Relaxed structures from a DFT study of interstitial H near the interface of SiO2 on the polar faces of 4H-SiC

They can include metastable forms and reference structures, such as a clean host or a free molecule. Learned potentials proposed many of the starting structures, and made any amorphous part.

A periodic cell (C182H17O126Si240, net moment 1 μB), relaxed in HSE06:
565
Lattice="10.6704 11.089 0 -11.524 11.089 0 -0.8096 0.6209 25.9901" pbc="T T T"
C 4.059 4.637 0.521
C 3.622 15.724 0.517
C 2.735 18.717 0.635
C -4.947 6.86 0.718
C 6.144 6.865 0.716
C 3.156 7.622 0.66
C -2.828 9.034 0.714
C 8.262 9.035 0.714
C -3.568 12.137 0.748
C -6.594 12.722 0.664
C 4.501 12.719 0.657
C 0.534 16.393 0.735
C 1.883 2.381 0.764
C -1.124 3.056 0.768
C -1.889 6.048 0.806
C 0.174 8.298 0.829
C -5.799 9.818 0.791
C 5.294 9.814 0.797
C -8.791 10.566 0.767
C 2.311 10.555 0.773
C -0.682 11.208 0.783
C 10.411 11.217 0.774
C 7.509 12.118 0.772
C 1.455 13.47 0.772
C -1.516 14.144 0.805
C -4.495 14.98 0.795
C 6.59 14.976 0.8
C -2.348 17.162 0.815
C -0.252 19.385 0.812
C 1.045 5.359 1.002
Si 2.782 5.864 1.243
Si -7.904 13.989 1.246
Si 3.194 13.986 1.244
Si 2.316 16.944 1.181
Si 0.593 3.606 1.319
Si -3.236 7.314 1.339
Si -6.227 8.087 1.343
Si 4.865 8.087 1.35
Si -4.07 10.327 1.285
Si 7.019 10.321 1.298
Si -5.789 16.219 1.311
Si 5.298 16.218 1.31
Si -2.371 4.317 1.402
Si 1.885 8.819 1.369
Si -1.123 9.506 1.395
Si -7.072 11.044 1.371
Si 4.025 11.042 1.374
Si -10.076 11.759 1.392
Si 1.027 11.751 1.392
Si -4.933 13.266 1.368
Si 6.154 13.262 1.378
Si 0.175 14.67 1.397
Si -2.791 15.413 1.403
Si -0.661 17.68 1.446
Si -3.68 18.414 1.358
Si 1.461 19.913 1.351
Si -1.551 20.599 1.381
Si -0.22 6.595 1.465
Si -1.898 12.458 1.514
Si 9.19 12.464 1.504
C 2.318 16.935 3.131
C 0.609 3.611 3.241
C 2.782 5.854 3.184
C -3.22 7.317 3.228
C -6.225 8.074 3.224
C 4.877 8.076 3.233
C -4.068 10.315 3.2
C 7.027 10.313 3.209
C -7.068 11.038 3.248
C -4.934 13.243 3.25
C -7.907 13.991 3.17
C 3.189 13.988 3.17
C -5.794 16.204 3.21
C 5.293 16.203 3.207
C -3.653 18.412 3.241
C 1.473 19.898 3.237
C -2.368 4.361 3.271
C -0.231 6.589 3.323
C 1.901 8.809 3.252
C -1.104 9.528 3.273
C 4.029 11.038 3.252
C -10.062 11.761 3.268
C 1.038 11.759 3.271
C -1.927 12.481 3.345
C 9.168 12.484 3.338
C 6.157 13.243 3.257
C 0.189 14.7 3.273
C -2.79 15.45 3.273
C -0.653 17.665 3.297
C -1.53 20.616 3.263
Si 2.332 4.13 3.823
Si -4.507 8.571 3.834
Si 6.588 8.575 3.847
Si 1.911 15.217 3.827
Si 4.015 17.433 3.829
Si 0.205 1.907 3.917
Si -0.653 4.848 3.89
Si -3.664 5.598 3.858
Si 4.462 6.348 3.857
Si 1.497 7.074 3.871
Si -1.523 7.811 3.903
Si -7.496 9.31 3.87
Si 3.603 9.309 3.878
Si 0.613 10.029 3.892
Si -2.377 10.755 3.908
Si 8.722 10.757 3.903
Si -5.359 11.52 3.867
Si 5.737 11.52 3.873
Si -8.345 12.272 3.86
Si 2.753 12.27 3.864
Si -0.22 12.987 3.929
Si -3.23 13.726 3.899
Si 7.866 13.727 3.897
Si -6.219 14.48 3.852
Si 4.875 14.48 3.854
Si -1.081 15.936 3.898
Si -4.086 16.687 3.862
Si 1.066 18.165 3.855
Si -1.947 18.899 3.892
Si 0.186 21.12 3.883
C 2.338 4.126 5.736
C -3.659 5.6 5.748
C -4.51 8.567 5.734
C 6.588 8.569 5.744
C -6.215 14.473 5.75
C 1.914 15.217 5.737
C 4.022 17.435 5.731
C 1.064 18.165 5.749
C 0.198 1.901 5.794
C -0.657 4.851 5.771
C 4.461 6.349 5.751
C 1.493 7.077 5.761
C -1.52 7.813 5.782
C -7.493 9.307 5.762
C 3.606 9.306 5.77
C 0.618 10.032 5.783
C -2.378 10.758 5.786
C 8.721 10.758 5.782
C -5.358 11.508 5.757
C 5.739 11.508 5.762
C -8.343 12.264 5.761
C 2.754 12.264 5.765
C -0.229 12.989 5.801
C -3.23 13.724 5.777
C 7.866 13.724 5.775
C 4.881 14.473 5.751
C -1.083 15.941 5.775
C -4.082 16.688 5.752
C -1.942 18.9 5.773
C 0.191 21.121 5.776
Si 0.637 3.631 6.381
Si -2.371 4.364 6.372
Si 2.763 5.845 6.386
Si -0.219 6.581 6.372
Si -3.237 7.33 6.366
Si -6.215 8.069 6.37
Si 4.886 8.072 6.382
Si 1.905 8.801 6.396
Si -1.091 9.535 6.405
Si -4.086 10.279 6.397
Si 7.013 10.281 6.399
Si -7.064 11.029 6.391
Si 4.034 11.029 6.396
Si -10.046 11.761 6.401
Si 1.052 11.76 6.408
Si -1.948 12.487 6.389
Si 9.15 12.488 6.385
Si -4.942 13.229 6.38
Si 6.155 13.229 6.381
Si -7.915 13.984 6.387
Si 3.183 13.984 6.391
Si 0.212 14.72 6.383
Si -2.797 15.452 6.376
Si -5.793 16.202 6.37
Si 5.299 16.204 6.362
Si 2.333 16.935 6.384
Si -0.645 17.671 6.371
Si -3.661 18.419 6.366
Si 1.478 19.89 6.389
Si -1.516 20.624 6.399
C -2.368 4.36 8.25
C -0.213 6.584 8.247
C -3.238 7.335 8.239
C -5.796 16.202 8.249
C 5.297 16.204 8.244
C -0.639 17.674 8.246
C -3.662 18.425 8.239
C 0.644 3.631 8.258
C 2.759 5.843 8.282
C -6.212 8.067 8.264
C 4.887 8.069 8.272
C -9.191 8.8 8.278
C 1.906 8.801 8.284
C -1.087 9.539 8.286
C -4.085 10.282 8.287
C 7.014 10.283 8.289
C -7.064 11.023 8.286
C 4.033 11.025 8.291
C -10.046 11.762 8.29
C 1.052 11.762 8.296
C -1.948 12.482 8.259
C 9.149 12.483 8.256
C -4.944 13.217 8.26
C 6.153 13.218 8.261
C -7.911 13.977 8.285
C 3.185 13.977 8.288
C 0.218 14.72 8.259
C -2.793 15.448 8.252
C 2.331 16.933 8.28
C -1.514 20.627 8.282
Si -1.057 3.108 8.846
Si -1.936 6.118 8.823
Si -1.483 14.196 8.85
Si -4.532 14.948 8.837
Si 6.564 14.95 8.834
Si -2.361 17.207 8.825
Si 1.052 5.348 8.909
Si -4.935 6.834 8.888
Si -7.909 7.568 8.915
Si 3.189 7.568 8.917
Si 0.197 8.303 8.902
Si -2.802 9.048 8.903
Si -5.79 9.786 8.92
Si 5.308 9.788 8.925
Si -8.766 10.525 8.913
Si 2.331 10.526 8.918
Si -11.762 11.269 8.906
Si -0.665 11.269 8.91
Si -3.65 12.008 8.915
Si 7.447 12.01 8.915
Si -6.642 12.743 8.938
Si 4.455 12.744 8.941
Si -9.615 13.493 8.922
Si 1.483 13.493 8.927
Si -7.49 15.699 8.917
Si 3.606 15.7 8.917
Si 0.626 16.438 8.911
Si -5.359 17.923 8.89
Si -0.229 19.392 8.9
Si -3.228 20.138 8.903
C -1.044 3.094 10.705
C -1.935 6.122 10.67
C -1.47 14.182 10.709
C -4.539 14.936 10.685
C 6.556 14.938 10.683
C -2.361 17.211 10.671
C 1.052 5.343 10.816
C -4.932 6.831 10.783
C -7.904 7.568 10.819
C 3.194 7.569 10.82
C 0.195 8.296 10.79
C -2.801 9.046 10.795
C -5.788 9.785 10.823
C 5.31 9.787 10.826
C -8.769 10.525 10.8
C 2.328 10.526 10.804
C -11.765 11.276 10.796
C -0.668 11.275 10.799
C -3.645 12.012 10.824
C 7.452 12.014 10.824
C -9.615 13.5 10.826
C 1.482 13.5 10.831
C -7.485 15.698 10.821
C 3.611 15.699 10.822
C 0.626 16.432 10.818
C -5.357 17.921 10.784
C -0.232 19.385 10.788
C -3.228 20.136 10.795
C -6.643 12.739 10.865
C 4.453 12.741 10.868
Si -2.365 4.355 11.087
Si -2.79 15.444 11.089
Si -5.326 5.094 11.386
Si 2.765 5.845 11.447
Si -0.258 6.561 11.392
Si -3.215 7.299 11.383
Si -9.2 8.8 11.415
Si 1.897 8.8 11.416
Si -1.084 9.543 11.393
Si -4.077 10.28 11.436
Si 7.021 10.282 11.437
Si -10.052 11.766 11.403
Si 1.045 11.766 11.408
Si -4.918 13.253 11.447
Si 6.179 13.255 11.449
Si -5.752 16.182 11.384
Si -0.684 17.651 11.394
Si -3.641 18.389 11.385
Si -1.51 20.633 11.391
Si -1.51 1.427 11.45
Si 0.604 3.622 11.451
Si -6.196 8.061 11.461
Si 4.902 8.062 11.461
Si -7.075 10.999 11.476
Si 4.022 11 11.479
Si -1.937 12.515 11.453
Si -7.922 13.991 11.495
Si 3.174 13.992 11.5
Si 0.177 14.711 11.457
Si 2.338 16.933 11.452
C -2.357 4.337 12.81
C -2.783 15.426 12.812
C -5.279 5.08 13.265
C 2.786 5.859 13.349
C -0.284 6.53 13.291
C -3.195 7.267 13.277
C -9.218 8.795 13.289
C 1.879 8.796 13.29
C -1.08 9.556 13.26
C -4.075 10.278 13.322
C 7.021 10.28 13.325
C -10.047 11.766 13.26
C 1.049 11.766 13.264
C -5.705 16.17 13.262
C -0.711 17.62 13.293
C -3.622 18.357 13.278
C -1.507 20.647 13.259
C -1.513 1.452 13.426
C 0.565 3.625 13.402
C -6.177 8.054 13.401
C 4.92 8.056 13.401
C -7.077 10.979 13.399
C 4.019 10.981 13.4
C -1.941 12.54 13.428
C -4.902 13.266 13.378
C 6.195 13.267 13.38
C 0.137 14.714 13.409
C 2.358 16.947 13.356
C -7.94 14.01 13.454
C 3.156 14.01 13.461
Si -0.903 4.792 13.837
Si -3.458 5.435 13.785
Si -1.5 7.812 13.838
Si -1.33 15.881 13.841
Si -3.885 16.525 13.786
Si -1.927 18.902 13.839
Si -2.741 2.881 13.868
Si -6.541 6.297 13.918
Si 4.557 6.299 13.912
Si 1.422 7.07 13.886
Si -10.478 10.045 13.877
Si 0.618 10.045 13.88
Si -2.368 10.772 13.925
Si 8.73 10.775 13.924
Si -3.168 13.97 13.87
Si 0.994 18.16 13.89
Si 0.225 1.873 13.987
Si 2.249 4.196 14.025
Si -4.432 8.524 13.954
Si 6.665 8.526 13.955
Si -7.541 9.214 14.029
Si 3.556 9.217 14.029
Si -5.352 11.516 13.957
Si 5.742 11.518 13.961
Si -8.362 12.236 13.955
Si 2.733 12.236 13.961
Si -0.203 12.961 13.992
Si -6.174 14.504 13.953
Si 4.922 14.504 13.957
Si 1.82 15.285 14.039
C -2.376 4.406 15.125
C -2.805 15.495 15.128
H 1.261 7.139 15.334
H 0.834 18.231 15.337
O -6.3 6.161 15.547
O 4.797 6.165 15.54
O -1.556 7.938 15.469
O -10.426 10.212 15.521
O 0.669 10.21 15.524
O -1.982 19.031 15.468
O 0.427 1.655 15.648
O 2.001 4.486 15.639
O -4.103 8.556 15.584
O 6.994 8.56 15.585
O -7.769 8.935 15.646
O 3.329 8.947 15.648
O -2.361 10.506 15.555
O 8.737 10.51 15.554
O -5.449 11.519 15.573
O 5.631 11.526 15.577
O -8.572 12.117 15.585
O 2.522 12.114 15.591
O -6.011 14.719 15.583
O 5.086 14.718 15.588
O -0.001 12.742 15.652
O 1.568 15.571 15.656
Si -2.608 8.995 16.119
Si -3.034 20.089 16.118
H -2.392 4.448 16.21
Si -9.995 11.631 16.21
Si 1.099 11.627 16.216
H -2.822 15.536 16.213
Si -6.333 16.008 16.506
Si 4.76 16.003 16.515
H -0.706 1.742 17.078
Si 2.408 5.145 17.066
O 2.444 6.757 17.072
Si -8.021 8.241 17.105
Si 3.077 8.252 17.105
Si -5.29 11.821 17.135
Si 5.785 11.833 17.139
H -1.12 12.845 17.092
Si 1.974 16.222 17.091
O 2.014 17.836 17.084
O -4.06 12.844 17.32
O 7.013 12.863 17.314
O -7.64 15.672 17.393
O 3.455 15.663 17.403
O -5.248 16.37 17.64
O -4.824 5.273 17.65
O -2.344 8.932 17.686
O -6.623 12.536 17.727
O 4.454 12.544 17.741
O -2.771 20.027 17.685
O -6.567 8.181 17.794
O 4.531 8.19 17.794
O -9.878 11.489 17.811
O 1.215 11.483 17.818
O -1.091 1.526 17.937
O -5.022 10.391 17.856
O 6.066 10.405 17.861
O -1.497 12.626 17.953
O -9.018 9.094 18.054
O 2.077 9.092 18.061
O 1.505 4.591 18.288
O 1.083 15.676 18.326
Si -2.911 13.229 18.387
Si 8.173 13.235 18.371
O -2.375 3.767 18.495
O -2.813 14.851 18.51
Si -5.519 9.06 18.636
Si 5.578 9.068 18.637
O -2.14 6.471 18.714
O -2.58 17.551 18.686
Si -2.706 7.978 18.932
Si -9.62 10.316 18.926
Si 1.476 10.314 18.938
Si -3.132 19.058 18.921
O -4.317 8.06 19.04
O -4.742 19.157 19.037
Si -6.952 13.299 19.119
Si 4.124 13.301 19.139
Si -5.213 5.028 19.245
O -8.511 13.697 19.235
Si -5.64 16.123 19.232
O 2.566 13.694 19.276
O -6.024 14.566 19.389
O 5.058 14.566 19.406
Si -2.395 5.057 19.473
Si -2.828 16.151 19.476
Si 1.907 3.709 19.594
Si 1.46 14.799 19.649
H -6.255 5.93 19.728
O 0.078 10.007 19.678
H -6.695 17.011 19.709
O -0.354 21.1 19.652
O -3.345 12.528 19.78
O 7.739 12.546 19.77
O -6.23 9.555 19.985
O 4.869 9.553 19.99
O 0.561 2.979 20.119
O -3.865 5.209 20.127
O -8.584 10.661 20.143
O -4.303 16.316 20.122
O 2.517 10.656 20.151
O 0.106 14.093 20.185
O -2.456 19.644 20.25
O -2.048 8.587 20.26
O 4.536 12.249 20.282
O -6.559 12.251 20.272
O -1.291 4.812 20.628
O -1.739 15.932 20.64
Si -7.038 10.766 20.657
Si 4.062 10.763 20.667
O 2.449 4.674 20.813
Si -1.004 9.673 20.83
Si -1.43 20.753 20.805
O 2.009 15.744 20.875
Si -0.484 3.541 21.22
O 9.225 10.939 21.287
O -1.847 10.962 21.323
Si -2.847 12.239 21.283
Si 8.245 12.227 21.262
Si -0.939 14.679 21.287
O -1.509 2.412 21.701
O -1.979 13.538 21.729
O 1.006 6.656 21.784
O 0.621 17.778 21.759
Si 1.691 5.233 22.13
O -0.252 8.98 22.091
O -0.663 20.096 22.071
O -6.587 10.687 22.211
O 4.519 10.68 22.219
O -4.174 12.017 22.208
O 6.928 12.023 22.199
Si 1.225 16.33 22.174
O 0.481 4.133 22.419
O -0.013 15.298 22.484
Si 0.12 7.579 22.783
Si -0.23 18.716 22.765
O -1.259 6.767 23.137
Si -5.475 11.517 23.063
Si 5.621 11.539 23.058
O -1.553 17.879 23.224
O 2.548 5.454 23.482
O 2.098 16.59 23.512
O 4.797 12.686 23.808
O -6.294 12.641 23.856
H 0.063 4.469 24.007
O 0.727 18.996 24.045
O -2.675 4.422 24.063
O 1.061 7.814 24.099
O -2.705 15.557 24.133
O 3.653 14.784 24.246
O -1.429 2.063 24.326
Si -1.682 5.728 24.31
O -6.044 5.998 24.328
O 3.87 8.135 24.298
O -7.155 8.215 24.293
O -4.392 8.21 24.339
O 6.636 8.269 24.305
O 2.289 10.043 24.333
O -8.759 10.12 24.34
O -4.942 10.611 24.276
O 6.15 10.672 24.301
O -11.121 11.325 24.343
O -1.783 13.128 24.339
O -7.385 14.785 24.256
O -6.446 17.082 24.324
O -2.394 10.384 24.361
O -0.016 11.272 24.354
O 2.226 12.617 24.376
O -8.891 12.677 24.381
O -2.831 21.488 24.362
Si -1.943 16.972 24.495
Si -7.838 16.259 24.62
Si 3.235 16.262 24.622
O -0.286 4.997 24.75
Si -5.787 7.514 24.846
Si 5.287 7.519 24.841
Si 2.369 8.502 24.794
Si -8.662 8.57 24.776
Si -7.436 13.287 24.772
Si 3.655 13.284 24.759
Si -3.782 9.667 24.853
Si 7.294 9.69 24.852
Si -9.618 11.339 24.916
Si 1.485 11.295 24.92
Si -1.478 11.639 24.913
Si 9.599 11.669 24.902
Si -2.44 3.122 25.049
Si -2.738 14.217 25.074
O -0.537 16.76 25.315
O -2.382 6.708 25.388
O -4.085 13.234 25.363
O 6.938 13.196 25.38
O -2.98 17.864 25.372
H 1.024 2.972 25.66
H -0.655 8.861 25.726
H -6.636 10.45 25.689
H 4.457 10.441 25.694
H 0.563 14.097 25.667
H -5.277 15.59 25.692
H 5.806 15.583 25.695
H -1.082 19.96 25.708
